Relaxed point defects in In2AlSb3 (I-4m2)

Each is one defect in a periodic cell, named by the atoms that it adds and removes. Nearby atoms may have rearranged, and its site needn't be the most stable one. Unless it was free, the lattice is the bulk crystal's, which may come from another functional.

One Sb vacancy (Al9In18Sb26, charge -3), relaxed in r2SCAN+rVV10:
53
Lattice="13.5574 0 0 0 13.5574 0 6.7787 6.7787 9.6056" pbc="T T T"
Al 0.08 0.019 0.012
Al 4.525 4.53 0.008
Al 0.018 4.587 0.004
Sb 11.335 13.534 1.43
Sb 2.27 4.488 1.463
Sb 6.8 4.476 1.485
Sb 6.815 9.016 1.464
Sb 11.358 8.975 1.487
Sb 2.29 9.108 1.497
Sb 6.783 13.554 1.464
Sb 11.373 4.333 1.562
Sb 2.28 13.766 1.566
In 11.35 6.677 3.142
In 15.739 6.78 3.11
In 11.357 11.277 3.129
In 15.719 11.42 3.135
In 6.762 6.755 3.162
In 6.772 11.284 3.15
In 6.78 15.779 3.232
In 11.988 15.479 3.439
In 15.116 16.012 3.492
Sb 4.344 15.815 4.717
Sb 9.271 15.784 4.676
Sb 4.476 6.736 4.801
Sb 9.056 6.74 4.804
Sb 4.48 11.316 4.792
Sb 9.06 11.32 4.799
Sb 13.554 6.603 4.882
Sb 13.525 11.528 4.92
In 13.75 17.375 6.109
In 13.221 14.24 6.165
In 9.023 9.031 6.447
In 13.519 9.039 6.367
In 18.051 9.024 6.437
In 9.013 13.617 6.467
In 17.974 13.61 6.454
In 9.158 17.978 6.461
In 18.075 18 6.49
Sb 15.631 13.634 8.038
Sb 11.503 18.099 8.034
Sb 11.293 9.045 8.134
Sb 6.756 9.077 8.133
Sb 15.772 9.063 8.114
Sb 6.712 13.619 8.111
Sb 6.847 18.111 8.1
Sb 15.784 18.09 8.139
Sb 11.269 13.593 8.17
Al 15.827 6.788 9.592
Al 15.833 11.316 9.603
Al 15.883 15.837 9.596
Al 6.83 15.872 9.6
Al 11.313 15.897 9.586
Al 11.26 20.3 9.602

One Sb vacancy (Al9In18Sb26, charge -1), loosely relaxed in r2SCAN+rVV10:
53
Lattice="13.5574 0 0 0 13.5574 0 6.7787 6.7787 9.6056" pbc="T T T"
Al 4.515 4.535 0.016
Al 4.542 9.139 0.048
Al 9.142 9.113 0.084
Sb 11.37 4.578 1.402
Sb 11.384 13.541 1.407
Sb 2.24 4.427 1.472
Sb 6.78 4.497 1.488
Sb 2.281 9.045 1.511
Sb 6.833 9.016 1.491
Sb 11.414 9.052 1.543
Sb 6.815 13.558 1.478
Sb 2.305 13.662 1.479
In 11.652 2.27 3.061
In 15.74 6.714 3.121
In 2.227 11.368 3.11
In 6.753 6.76 3.177
In 11.344 6.761 3.199
In 6.789 11.289 3.153
In 11.376 11.347 3.184
In 6.677 15.795 3.202
In 14.979 15.772 3.321
Sb 4.204 15.825 4.703
Sb 9.228 15.865 4.689
Sb 4.467 6.727 4.8
Sb 9.041 6.768 4.81
Sb 4.507 11.3 4.789
Sb 9.072 11.334 4.799
Sb 13.562 6.467 4.897
Sb 13.604 11.485 4.905
In 13.513 17.239 6.275
In 13.534 8.938 6.398
In 18.057 9.013 6.423
In 9.027 9.051 6.445
In 9.085 13.639 6.412
In 18.055 13.604 6.398
In 13.563 13.899 6.543
In 9.111 18.044 6.487
In 18.01 18.002 6.48
Sb 15.793 9.043 8.113
Sb 6.755 9.094 8.109
Sb 11.297 9.075 8.122
Sb 6.79 13.673 8.053
Sb 6.786 18.1 8.084
Sb 11.404 18.123 8.119
Sb 15.723 18.06 8.129
Sb 11.275 13.645 8.194
Sb 15.874 13.632 8.197
Al 6.85 11.404 9.516
Al 6.877 6.802 9.551
Al 11.322 6.803 9.602
Al 15.833 6.778 9.585
Al 15.795 11.279 9.603
Al 6.841 15.881 9.6

One Sb vacancy (Al9In18Sb26, charge -2, atomic moments summing to 0.5 μB), relaxed in r2SCAN+rVV10:
53
Lattice="13.5574 0 0 0 13.5574 0 6.7787 6.7787 9.6056" pbc="T T T"
Al 4.512 4.522 0.025
Al 4.533 9.127 0.022
Al 9.128 9.082 0.049
Sb 11.349 13.529 1.393
Sb 2.241 4.459 1.473
Sb 6.785 4.478 1.494
Sb 11.36 4.471 1.455
Sb 6.822 9.015 1.479
Sb 11.392 9.027 1.522
Sb 2.282 9.086 1.516
Sb 6.793 13.547 1.467
Sb 2.282 13.72 1.53
In 15.733 6.75 3.12
In 15.741 11.402 3.138
In 11.341 6.724 3.162
In 6.754 6.755 3.17
In 6.777 11.283 3.155
In 11.368 11.328 3.162
In 11.851 15.704 3.17
In 6.742 15.775 3.219
In 15.028 15.905 3.413
Sb 4.275 15.809 4.709
Sb 9.284 15.818 4.667
Sb 4.468 6.727 4.8
Sb 9.047 6.752 4.804
Sb 4.491 11.308 4.795
Sb 9.064 11.326 4.8
Sb 13.547 6.533 4.89
Sb 13.556 11.541 4.93
In 13.643 17.285 6.187
In 9.02 9.039 6.443
In 13.513 9 6.379
In 18.051 9.015 6.429
In 9.067 13.632 6.436
In 18.021 13.603 6.436
In 13.444 14.103 6.43
In 9.142 18.002 6.459
In 18.045 17.993 6.482
Sb 15.774 9.046 8.105
Sb 6.752 9.084 8.119
Sb 11.285 9.057 8.13
Sb 15.769 13.621 8.144
Sb 6.767 13.653 8.076
Sb 6.826 18.101 8.081
Sb 11.459 18.1 8.07
Sb 15.754 18.059 8.128
Sb 11.267 13.61 8.206
Al 6.866 6.794 9.577
Al 15.817 6.773 9.575
Al 15.803 11.285 9.602
Al 6.822 11.39 9.55
Al 6.838 15.879 9.602
Al 11.281 20.323 9.601

One Sb vacancy (Al9In18Sb26, charge -4, atomic moments summing to 0.5 μB), relaxed in r2SCAN+rVV10:
53
Lattice="13.5574 0 0 0 13.5574 0 6.7787 6.7787 9.6056" pbc="T T T"
Al 0.036 4.586 0.006
Al 4.493 4.55 0
Al 0.054 13.587 0.054
Sb 2.26 4.41 1.501
Sb 11.352 4.394 1.505
Sb 6.781 4.455 1.475
Sb 6.81 9.013 1.462
Sb 11.359 9.04 1.48
Sb 2.315 9.081 1.482
Sb 6.778 13.551 1.456
Sb 11.321 13.634 1.496
Sb 2.28 13.745 1.58
In 11.352 6.723 3.111
In 15.731 6.746 3.095
In 11.359 11.338 3.138
In 15.719 11.387 3.135
In 6.754 6.737 3.151
In 6.753 11.285 3.15
In 6.768 15.769 3.25
In 11.976 15.692 3.497
In 15.088 15.893 3.603
Sb 4.358 15.802 4.732
Sb 9.241 15.794 4.671
Sb 4.468 6.727 4.8
Sb 9.056 6.734 4.787
Sb 4.473 11.317 4.814
Sb 9.05 11.312 4.799
Sb 13.539 6.616 4.865
Sb 13.532 11.499 4.926
In 13.63 17.346 5.994
In 13.433 14.233 6.102
In 13.508 9.026 6.349
In 9.025 9.016 6.448
In 18.034 9.014 6.449
In 9.078 13.621 6.459
In 18.019 13.615 6.487
In 9.127 17.979 6.466
In 18.041 17.992 6.504
Sb 11.485 18.099 8.02
Sb 11.291 9.038 8.143
Sb 15.751 9.042 8.125
Sb 6.753 9.072 8.136
Sb 6.78 13.621 8.118
Sb 11.373 13.582 8.101
Sb 15.691 13.612 8.094
Sb 6.819 18.136 8.116
Sb 15.705 18.077 8.098
Al 11.325 15.873 9.545
Al 15.835 11.317 9.602
Al 6.841 15.882 9.601
Al 15.881 15.854 9.592
Al 11.245 20.285 9.603
Al 15.847 20.31 9.598

One Al vacancy (Al8In18Sb27, charge -3), loosely relaxed in r2SCAN+rVV10:
53
Lattice="13.5574 0 0 0 13.5574 0 6.7787 6.7787 9.6056" pbc="T T T"
Al 4.54 4.54 0.001
Al 4.536 9.067 0.003
Al 9.071 9.071 -0.001
Al 9.177 13.574 0.035
Al 4.572 13.562 0.106
Sb 11.626 13.47 1.149
Sb 2.193 13.466 1.277
Sb 2.255 4.472 1.432
Sb 6.806 4.502 1.479
Sb 11.33 4.48 1.456
Sb 2.275 8.999 1.475
Sb 6.805 9.009 1.478
Sb 11.321 9.004 1.481
Sb 6.895 13.543 1.471
In 11.276 11.394 3.029
In 11.272 15.608 2.989
In 2.282 15.655 3.026
In 2.244 6.712 3.144
In 2.304 11.346 3.083
In 11.218 6.724 3.164
In 6.749 6.752 3.198
In 6.814 11.288 3.163
In 6.798 15.781 3.188
Sb 13.554 11.264 4.739
Sb 13.553 15.778 4.71
Sb 13.521 6.745 4.803
Sb 4.53 11.316 4.8
Sb 9.087 11.262 4.812
Sb 4.493 15.872 4.793
Sb 9.102 15.872 4.802
Sb 4.48 6.78 4.864
Sb 8.997 6.769 4.894
In 13.532 13.531 6.407
In 9.002 13.568 6.417
In 18.068 13.597 6.44
In 13.503 17.998 6.44
In 13.488 9.027 6.458
In 18.117 9.09 6.514
In 8.874 9.052 6.583
In 8.831 18.042 6.612
In 18.172 18.062 6.576
Sb 15.774 9.056 8.128
Sb 11.281 13.583 8.125
Sb 15.789 13.586 8.126
Sb 6.763 13.674 8.134
Sb 11.258 18.109 8.147
Sb 15.784 18.1 8.123
Sb 11.25 9.035 8.174
Sb 6.678 8.975 8.321
Sb 6.693 18.406 8.452
Al 6.782 11.351 9.497
Al 15.846 11.316 9.6
Al 6.794 15.958 9.569

One Al vacancy (Al8In18Sb27, charge -2, atomic moments summing to 0.5 μB), relaxed in r2SCAN+rVV10:
53
Lattice="13.5574 0 0 0 13.5574 0 6.7787 6.7787 9.6056" pbc="T T T"
Al 4.539 4.54 0
Al 4.539 9.062 0.001
Al 9.168 13.565 0.042
Al 4.577 13.558 0.06
Sb 11.631 13.487 1.154
Sb 2.224 13.486 1.313
Sb 2.266 4.483 1.447
Sb 6.803 4.5 1.481
Sb 11.316 4.49 1.469
Sb 2.274 8.994 1.465
Sb 6.805 9.007 1.476
Sb 11.32 9.014 1.478
Sb 6.88 13.542 1.474
In 11.276 11.391 3.028
In 11.265 15.616 2.993
In 2.269 11.302 3.096
In 2.272 15.685 3.053
In 2.236 6.72 3.153
In 11.219 6.737 3.165
In 6.757 6.752 3.189
In 6.812 11.279 3.153
In 6.8 15.78 3.184
Sb 13.544 15.782 4.717
Sb 13.522 6.744 4.802
Sb 4.536 11.321 4.799
Sb 9.082 11.28 4.805
Sb 13.545 11.272 4.753
Sb 4.507 15.864 4.8
Sb 9.1 15.874 4.801
Sb 4.491 6.769 4.851
Sb 9.001 6.762 4.886
In 13.495 9.017 6.45
In 13.531 13.539 6.414
In 9.002 13.574 6.42
In 13.515 17.999 6.439
In 18.075 9.054 6.502
In 18.057 13.592 6.451
In 8.902 9.045 6.553
In 8.837 18.038 6.608
In 18.17 18.058 6.576
Sb 15.77 9.055 8.138
Sb 11.279 13.581 8.124
Sb 15.786 13.584 8.129
Sb 6.764 13.658 8.129
Sb 11.268 18.095 8.135
Sb 15.793 18.1 8.124
Sb 11.259 9.046 8.158
Sb 6.699 9.003 8.289
Sb 6.709 18.41 8.448
Al 6.779 11.355 9.543
Al 15.84 11.319 9.603
Al 15.846 15.847 9.604
Al 6.784 15.947 9.56

One In vacancy (Al9In17Sb27, charge -3), loosely relaxed in r2SCAN+rVV10:
53
Lattice="13.5574 0 0 0 13.5574 0 6.7787 6.7787 9.6056" pbc="T T T"
Al 0.027 0.032 0.011
Al 0.053 9.053 0.015
Sb 2.336 4.513 1.418
Sb 6.804 9.001 1.427
Sb 6.81 4.463 1.452
Sb 11.368 4.513 1.467
Sb 2.332 9.059 1.455
Sb 11.362 9.08 1.506
Sb 2.272 13.522 1.495
Sb 6.78 13.506 1.453
Sb 11.312 13.534 1.466
In 6.758 6.741 3.119
In 2.221 6.771 3.109
In 11.331 6.783 3.142
In 11.391 2.256 3.175
In 15.663 2.278 3.164
In 6.722 11.232 3.151
In 6.726 15.768 3.157
In 11.446 11.32 3.27
In 15.579 11.26 3.267
Sb 4.498 6.776 4.803
Sb 9.036 6.774 4.791
Sb 13.565 6.83 4.85
Sb 4.449 11.316 4.801
Sb 9.031 11.321 4.772
Sb 4.445 15.777 4.796
Sb 9.038 15.777 4.766
Sb 13.525 15.487 4.945
Sb 13.5 11.81 5.164
In 13.527 17.948 6.326
In 9.035 9.061 6.446
In 13.538 9.237 6.378
In 9.026 18.037 6.442
In 18.028 9.054 6.47
In 9.148 13.546 6.53
In 18.032 18.045 6.458
In 17.937 13.543 6.565
Sb 11.637 13.533 7.85
Sb 6.765 9.076 8.135
Sb 11.298 9.059 8.137
Sb 6.78 13.606 8.1
Sb 15.563 13.555 8.074
Sb 6.759 18.103 8.134
Sb 11.301 18.064 8.118
Sb 15.755 18.052 8.13
Sb 15.767 9.071 8.165
Al 11.363 11.41 9.503
Al 11.336 15.701 9.486
Al 11.287 6.774 9.589
Al 15.831 6.77 9.587
Al 6.838 11.363 9.589
Al 15.883 11.389 9.598
Al 15.89 15.747 9.588

One In vacancy (Al9In17Sb27, charge -2, atomic moments summing to 0.5 μB), loosely relaxed in r2SCAN+rVV10:
53
Lattice="13.5574 0 0 0 13.5574 0 6.7787 6.7787 9.6056" pbc="T T T"
Al 0.027 0.026 0.004
Al 0.045 9.05 0.015
Sb 2.32 4.522 1.421
Sb 6.798 9.005 1.443
Sb 6.793 4.468 1.463
Sb 11.349 4.525 1.465
Sb 2.327 9.061 1.457
Sb 11.359 9.077 1.511
Sb 2.276 13.52 1.484
Sb 6.778 13.507 1.457
Sb 11.316 13.529 1.465
In 15.694 2.266 3.149
In 6.759 6.742 3.127
In 2.226 6.775 3.111
In 11.346 2.237 3.161
In 11.318 6.782 3.151
In 6.727 11.237 3.154
In 6.73 15.759 3.153
In 11.447 11.312 3.279
In 15.582 11.262 3.262
Sb 4.501 6.776 4.802
Sb 9.033 6.777 4.798
Sb 13.567 6.831 4.839
Sb 4.456 11.31 4.795
Sb 9.039 11.325 4.776
Sb 4.461 15.784 4.796
Sb 9.033 15.78 4.78
Sb 13.533 15.531 4.911
Sb 13.518 11.837 5.169
In 9.033 9.06 6.445
In 13.532 9.233 6.376
In 9.023 18.042 6.445
In 13.526 17.962 6.351
In 18.037 9.05 6.463
In 9.153 13.54 6.533
In 17.961 13.537 6.537
In 18.036 18.048 6.456
Sb 11.661 13.541 7.855
Sb 6.767 9.071 8.13
Sb 11.3 9.06 8.132
Sb 15.777 9.055 8.149
Sb 6.788 13.599 8.106
Sb 15.611 13.564 8.083
Sb 6.759 18.098 8.132
Sb 11.297 18.063 8.118
Sb 15.766 18.061 8.129
Al 11.346 11.402 9.504
Al 11.333 15.701 9.495
Al 11.288 6.77 9.584
Al 6.82 11.346 9.586
Al 15.84 11.344 9.596
Al 15.872 15.772 9.604
Al 15.82 20.32 9.596

One interstitial Sb atom (Al9In18Sb28, charge +1), relaxed in r2SCAN+rVV10:
55
Lattice="13.5574 0 0 0 13.5574 0 6.7787 6.7787 9.6056" pbc="T T T"
Al 4.569 0.059 0.024
Al 9.135 13.593 0.122
Al 9.18 8.895 0.236
Sb 11.331 4.388 1.322
Sb 2.31 4.48 1.335
Sb 2.343 9.214 1.296
Sb 6.798 4.471 1.422
Sb 2.285 13.528 1.421
Sb 6.806 8.992 1.473
Sb 6.821 13.507 1.478
Sb 11.417 13.532 1.518
Sb 11.451 8.965 1.563
In 2.307 6.919 2.77
In 11.09 6.595 2.988
In 2.204 2.205 3.071
In 6.702 2.228 3.119
In 11.261 2.253 3.129
In 6.673 6.712 3.122
In 6.781 11.246 3.15
In 2.242 11.315 3.158
In 11.34 11.264 3.18
Sb 13.476 7.079 4.311
Sb 4.386 6.779 4.746
Sb 8.991 15.773 4.748
Sb 8.954 6.765 4.761
Sb 4.516 11.295 4.79
Sb 9.054 11.269 4.788
Sb 4.453 15.798 4.786
Sb 13.506 15.849 4.822
Sb 13.586 11.352 4.862
Sb 14.953 4.832 5.012
In 8.937 4.482 6.353
In 9.027 9.008 6.44
In 13.549 8.97 6.409
In 18.05 9.021 6.418
In 9.022 13.532 6.43
In 17.983 18.062 6.45
In 18.067 13.544 6.452
In 13.6 13.587 6.58
In 13.637 17.923 7.307
Sb 15.794 8.946 8.097
Sb 6.752 9.037 8.086
Sb 11.3 9.029 8.091
Sb 6.776 13.601 8.109
Sb 11.269 13.608 8.127
Sb 6.729 18.116 8.092
Sb 15.869 13.546 8.206
Sb 11.106 18.135 8.182
Sb 16.081 17.96 8.576
Al 15.815 11.215 9.541
Al 6.836 11.317 9.505
Al 11.36 11.308 9.519
Al 6.816 15.866 9.543
Al 6.824 6.8 9.563
Al 11.387 15.869 9.555

One interstitial Sb atom (Al9In18Sb28, charge +3), relaxed in r2SCAN+rVV10:
55
Lattice="13.5574 0 0 0 13.5574 0 6.7787 6.7787 9.6056" pbc="T T T"
Al 0.11 0.082 0.007
Al 4.595 0.075 0.005
Al 9.075 0.084 0.011
Al 9.07 9.165 0.013
Sb 11.373 4.69 1.333
Sb 11.369 8.903 1.371
Sb 2.35 4.544 1.456
Sb 6.839 4.548 1.472
Sb 2.344 9.035 1.458
Sb 6.844 9.034 1.471
Sb 2.348 13.568 1.451
Sb 6.837 13.571 1.453
Sb 11.37 13.569 1.491
In 11.323 2.513 2.975
In 11.35 11.078 3.019
In 2.335 2.257 3.101
In 6.758 2.258 3.1
In 2.315 6.785 3.136
In 6.792 6.787 3.15
In 2.33 11.318 3.105
In 6.784 11.321 3.103
In 11.326 6.772 3.218
Sb 4.552 6.809 4.805
Sb 9.047 6.818 4.801
Sb 13.621 6.814 4.789
Sb 4.562 11.304 4.807
Sb 9.075 11.331 4.802
Sb 13.62 11.332 4.822
Sb 11.355 13.634 4.783
Sb 4.552 15.882 4.82
Sb 9.064 15.88 4.781
Sb 13.611 15.884 4.798
In 4.511 13.585 6.387
In 13.556 4.599 6.513
In 18.087 4.573 6.473
In 9.071 9.04 6.507
In 13.558 9.026 6.504
In 18.088 9.05 6.458
In 9.065 18.146 6.506
In 8.825 13.6 6.589
In 13.786 13.601 6.616
Sb 6.78 9.102 8.135
Sb 15.848 9.1 8.135
Sb 11.303 13.63 8.116
Sb 11.317 9.096 8.16
Sb 6.644 13.629 8.229
Sb 6.779 18.161 8.15
Sb 11.31 18.164 8.164
Sb 15.847 18.17 8.152
Sb 15.971 13.64 8.252
Al 6.908 11.331 9.589
Al 11.38 11.34 9.598
Al 15.838 11.332 9.598
Al 6.896 15.931 9.605
Al 11.379 15.92 9.603

One interstitial Sb atom (Al9In18Sb28, charge -1), relaxed in r2SCAN+rVV10:
55
Lattice="13.5574 0 0 0 13.5574 0 6.7787 6.7787 9.6056" pbc="T T T"
Al 13.504 9.11 0.028
Sb 10.951 10.166 0.451
Sb 2.365 9.049 1.323
Sb 2.279 4.519 1.445
Sb 6.77 4.475 1.441
Sb 11.289 4.45 1.352
Sb 6.828 13.545 1.42
Sb 2.313 13.557 1.426
Sb 6.723 9.014 1.502
Sb 11.353 13.625 1.475
Sb 12.525 8.8 2.549
In 2.231 2.243 3.121
In 11.29 2.292 3.123
In 11.09 6.593 3.073
In 6.692 6.722 3.126
In 2.244 6.83 3.067
In 2.241 11.256 3.08
In 6.756 11.307 3.127
In 6.746 15.773 3.141
In 11.251 11.36 3.182
Sb 13.526 6.77 4.722
Sb 4.46 6.81 4.784
Sb 8.946 6.823 4.787
Sb 4.489 11.339 4.778
Sb 8.997 11.345 4.816
Sb 13.576 11.419 4.814
Sb 13.537 15.842 4.791
Sb 4.489 15.854 4.803
Sb 9.031 15.868 4.781
In 9.053 4.58 6.433
In 13.554 4.577 6.381
In 13.548 9.059 6.36
In 18.056 9.076 6.433
In 18.096 4.565 6.466
In 9.018 9.074 6.46
In 9.002 13.628 6.475
In 13.567 13.604 6.48
In 18.042 13.589 6.461
Sb 15.757 18.152 8.047
Sb 15.774 9.035 8.084
Sb 6.753 9.1 8.126
Sb 11.309 9.089 8.09
Sb 15.789 13.524 8.144
Sb 11.287 13.621 8.121
Sb 6.845 18.15 8.106
Sb 11.324 18.135 8.083
Sb 6.728 13.645 8.158
Al 15.57 15.774 9.499
Al 6.823 6.841 9.582
Al 11.343 6.827 9.559
Al 15.882 6.804 9.574
Al 11.302 11.343 9.564
Al 15.783 11.259 9.555
Al 6.814 11.368 9.572
Al 11.374 15.896 9.558

One interstitial Sb atom (Al9In18Sb28, charge -3), loosely relaxed in r2SCAN+rVV10:
55
Lattice="13.5574 0 0 0 13.5574 0 6.7787 6.7787 9.6056" pbc="T T T"
Al 4.534 9.015 0.018
Al 0.09 13.287 0.091
Sb 11.231 0.806 0.403
Al 9.238 10.209 0.781
Sb 11.317 4.544 1.442
Sb 2.27 4.446 1.466
Sb 6.783 4.458 1.479
Sb 2.265 9.006 1.487
Sb 6.846 9.045 1.461
Sb 2.302 13.415 1.534
Sb 6.485 13.377 1.515
Sb 11.487 9.058 1.635
In 12.508 11.777 2.106
Sb 9.776 12.521 2.258
In 11.323 2.124 2.929
In 2.261 6.721 3.14
In 11.337 6.733 3.145
In 6.829 6.751 3.134
In 2.26 15.731 3.137
In 6.691 15.69 3.107
In 15.652 11.188 3.332
In 6.659 11.144 3.391
Sb 9.064 15.511 4.63
Sb 9.182 10.964 4.703
Sb 13.51 15.556 4.735
Sb 9.074 6.624 4.819
Sb 13.565 6.65 4.829
Sb 4.544 6.817 4.799
Sb 13.242 11.274 4.837
Sb 4.476 15.763 4.866
Sb 4.37 11.282 4.97
In 9.018 17.779 6.29
In 13.459 9.001 6.396
In 9.021 13.232 6.355
In 13.458 17.85 6.369
In 18.039 18.093 6.45
In 8.984 8.882 6.528
In 18.009 9.004 6.6
In 13.705 13.381 6.626
In 17.871 13.534 6.653
Sb 6.801 17.933 8.04
Sb 15.7 18.214 8.04
Sb 15.625 9.179 8.144
Sb 6.787 13.476 8.062
Sb 11.255 13.534 8.126
Sb 11.207 18 8.08
Sb 6.782 8.938 8.214
Sb 11.256 8.981 8.172
Sb 15.756 13.921 8.486
Al 15.389 6.874 9.538
Al 6.795 11.27 9.568
Al 11.307 11.282 9.601
Al 15.821 11.468 9.578
Al 6.784 15.695 9.56
Al 11.166 20.273 9.567

One interstitial Sb atom (Al9In18Sb28, charge +2, atomic moments summing to 0.5 μB), relaxed in r2SCAN+rVV10:
55
Lattice="13.5574 0 0 0 13.5574 0 6.7787 6.7787 9.6056" pbc="T T T"
Al 9.068 4.551 -0.001
Al 0.097 9.134 0
Al 9.085 9.149 0.019
Al 4.591 4.555 0.085
Al 4.593 9.136 0.069
Sb 11.357 13.576 1.34
Sb 11.367 4.691 1.358
Sb 11.373 8.961 1.405
Sb 2.321 13.542 1.419
Sb 6.858 13.583 1.421
Sb 2.309 4.523 1.492
Sb 6.857 4.554 1.502
Sb 2.313 9.041 1.49
Sb 6.864 9.064 1.496
In 11.279 2.44 2.908
In 11.344 11.209 2.992
In 2.29 2.214 3.096
In 6.767 2.257 3.105
In 2.309 11.325 3.13
In 6.83 11.356 3.113
In 2.289 6.779 3.155
In 6.805 6.808 3.166
In 11.318 6.803 3.213
Sb 4.546 6.809 4.804
Sb 9.056 6.838 4.828
Sb 13.596 6.791 4.814
Sb 4.579 11.318 4.778
Sb 13.602 11.317 4.826
Sb 9.102 11.361 4.802
Sb 11.448 13.703 4.802
Sb 13.581 15.842 4.801
Sb 4.528 15.86 4.791
Sb 9.056 15.861 4.78
In 4.547 9.069 6.441
In 4.544 13.581 6.391
In 13.553 9.029 6.501
In 9.096 9.089 6.492
In 9.062 18.125 6.474
In 13.51 18.109 6.507
In 18.076 18.109 6.452
In 8.951 13.603 6.611
In 13.737 13.542 6.698
Sb 6.804 9.127 8.109
Sb 15.85 9.116 8.104
Sb 6.78 18.13 8.117
Sb 15.818 18.127 8.113
Sb 11.322 9.118 8.185
Sb 6.703 13.635 8.197
Sb 15.989 13.629 8.246
Sb 11.281 18.138 8.184
Sb 11.316 13.617 8.266
Al 6.876 6.855 9.536
Al 15.852 6.851 9.521
Al 11.37 6.85 9.605
Al 6.888 11.349 9.586

One interstitial Sb atom (Al9In18Sb28, charge -2, atomic moments summing to 0.5 μB), loosely relaxed in r2SCAN+rVV10:
55
Lattice="13.5574 0 0 0 13.5574 0 6.7787 6.7787 9.6056" pbc="T T T"
Al 4.531 4.511 0.002
Al 9.041 4.73 0.001
Al 4.523 9.015 0.008
Al 0.103 13.235 0.112
Sb 11.191 0.673 0.542
Al 9.169 10.122 0.669
Sb 2.275 4.442 1.471
Sb 6.78 4.467 1.483
Sb 11.317 4.571 1.465
Sb 2.262 9.014 1.48
Sb 6.806 9.044 1.477
Sb 11.46 9.051 1.523
Sb 2.337 13.403 1.544
Sb 6.565 13.378 1.53
In 12.549 11.683 2.118
Sb 9.635 12.389 2.221
In 11.276 2.175 2.973
In 2.27 6.728 3.123
In 6.824 6.748 3.14
In 2.246 15.728 3.137
In 6.687 15.707 3.107
In 11.33 6.792 3.153
In 15.732 11.181 3.34
In 6.696 11.111 3.437
Sb 9.247 10.944 4.745
Sb 9.03 15.52 4.66
Sb 13.494 15.61 4.731
Sb 9.071 6.643 4.816
Sb 13.571 6.717 4.804
Sb 4.541 6.807 4.797
Sb 13.331 11.353 4.843
Sb 4.469 15.732 4.851
Sb 4.414 11.255 5.018
In 9.028 17.805 6.294
In 13.437 17.914 6.331
In 13.417 9.05 6.372
In 9.026 13.229 6.359
In 18.037 18.066 6.414
In 8.973 8.852 6.579
In 18.007 8.957 6.632
In 13.696 13.475 6.643
In 17.875 13.53 6.665
Sb 6.792 17.927 8.017
Sb 15.691 18.239 7.987
Sb 15.6 9.266 8.104
Sb 6.793 13.438 8.061
Sb 11.252 13.536 8.128
Sb 11.218 18.005 8.075
Sb 11.263 8.983 8.191
Sb 6.768 8.885 8.269
Sb 15.766 13.958 8.494
Al 15.376 6.943 9.401
Al 6.817 15.682 9.515
Al 6.796 11.244 9.59
Al 11.21 20.26 9.569

One interstitial Sb atom (Al9In18Sb28, charge -4, atomic moments summing to 0.4 μB), relaxed in r2SCAN+rVV10:
55
Lattice="13.5574 0 0 0 13.5574 0 6.7787 6.7787 9.6056" pbc="T T T"
Al 4.498 4.488 0.026
Al 9.062 4.637 0.012
Al 13.57 8.943 0.035
Al 4.552 8.996 0.026
Al 0.078 13.379 0.034
Sb 11.125 0.762 0.084
Al 9.276 10.155 0.775
Sb 11.31 4.338 1.493
Sb 2.243 4.418 1.511
Sb 6.769 4.433 1.493
Sb 2.299 8.986 1.522
Sb 6.861 9.028 1.476
Sb 2.274 13.449 1.527
Sb 6.465 13.402 1.501
Sb 11.558 9.194 1.798
Sb 9.705 12.562 2.112
In 12.485 12.126 2.18
In 11.471 15.28 2.842
In 11.325 6.679 3.01
In 2.248 6.702 3.183
In 6.829 6.732 3.15
In 6.733 15.68 3.156
In 15.808 15.713 3.225
In 15.642 11.206 3.314
In 6.682 11.161 3.37
Sb 9.159 15.549 4.598
Sb 9.226 11.056 4.665
Sb 9.103 6.624 4.795
Sb 13.505 6.62 4.805
Sb 4.544 6.796 4.825
Sb 13.247 11.316 4.848
Sb 4.375 11.312 4.946
Sb 13.524 15.51 4.853
Sb 4.506 15.782 4.909
In 13.359 8.987 6.335
In 9.014 13.308 6.35
In 9.006 17.782 6.29
In 8.994 8.924 6.447
In 13.459 17.834 6.37
In 18.057 18.104 6.529
In 17.984 9.016 6.573
In 13.777 13.35 6.717
In 17.897 13.538 6.683
Sb 15.55 9.219 8.045
Sb 15.676 18.18 8.045
Sb 6.795 9.003 8.149
Sb 6.799 13.503 8.119
Sb 11.267 13.511 8.139
Sb 6.834 17.944 8.099
Sb 11.204 17.986 8.088
Sb 11.212 8.974 8.18
Sb 15.825 13.895 8.578
Al 15.275 6.899 9.398
Al 20.325 11.277 9.604
Al 11.136 20.261 9.569

One interstitial In atom (Al9In19Sb27, charge +3), relaxed in r2SCAN+rVV10:
55
Lattice="13.5574 0 0 0 13.5574 0 6.7787 6.7787 9.6056" pbc="T T T"
Al 0.069 0.053 0.02
Al 4.534 0.059 0.005
Al 4.565 4.53 0.007
Al 0.082 4.555 0.021
Al 4.542 9.033 0.046
Sb 6.844 4.458 1.427
Sb 11.335 4.453 1.394
Sb 11.379 9.044 1.371
Sb 6.812 13.604 1.418
Sb 11.334 13.599 1.409
Sb 2.327 4.503 1.466
Sb 2.353 9.018 1.536
Sb 6.922 9.032 1.518
Sb 2.307 13.551 1.476
In 11.353 2.247 3.139
In 2.286 2.251 3.127
In 11.326 6.618 3.144
In 6.672 11.413 3.13
In 11.348 11.399 3.098
In 6.771 2.243 3.156
In 6.74 6.6 3.206
In 2.26 6.723 3.16
In 2.236 11.314 3.153
In 9.173 8.956 3.322
Sb 4.501 6.786 4.84
Sb 13.557 6.787 4.804
Sb 4.478 11.284 4.833
Sb 13.546 11.278 4.811
Sb 9.002 11.438 4.82
Sb 4.533 15.816 4.798
Sb 9.078 15.787 4.77
Sb 13.599 15.821 4.783
Sb 9.028 6.562 4.949
In 13.563 13.563 6.416
In 18.052 13.565 6.438
In 13.543 18.06 6.431
In 18.07 18.052 6.444
In 8.971 9.011 6.544
In 13.525 9.024 6.463
In 18.032 9.031 6.482
In 9.076 13.696 6.632
In 9.094 17.811 6.705
Sb 11.279 9.077 8.122
Sb 15.773 9.068 8.127
Sb 15.806 13.57 8.113
Sb 15.811 18.153 8.092
Sb 6.71 9.086 8.172
Sb 6.734 13.574 8.161
Sb 11.386 13.59 8.196
Sb 6.733 18.114 8.194
Sb 11.406 18.073 8.254
Al 15.88 15.868 9.473
Al 15.845 6.821 9.578
Al 15.854 11.322 9.563
Al 6.976 15.833 9.587
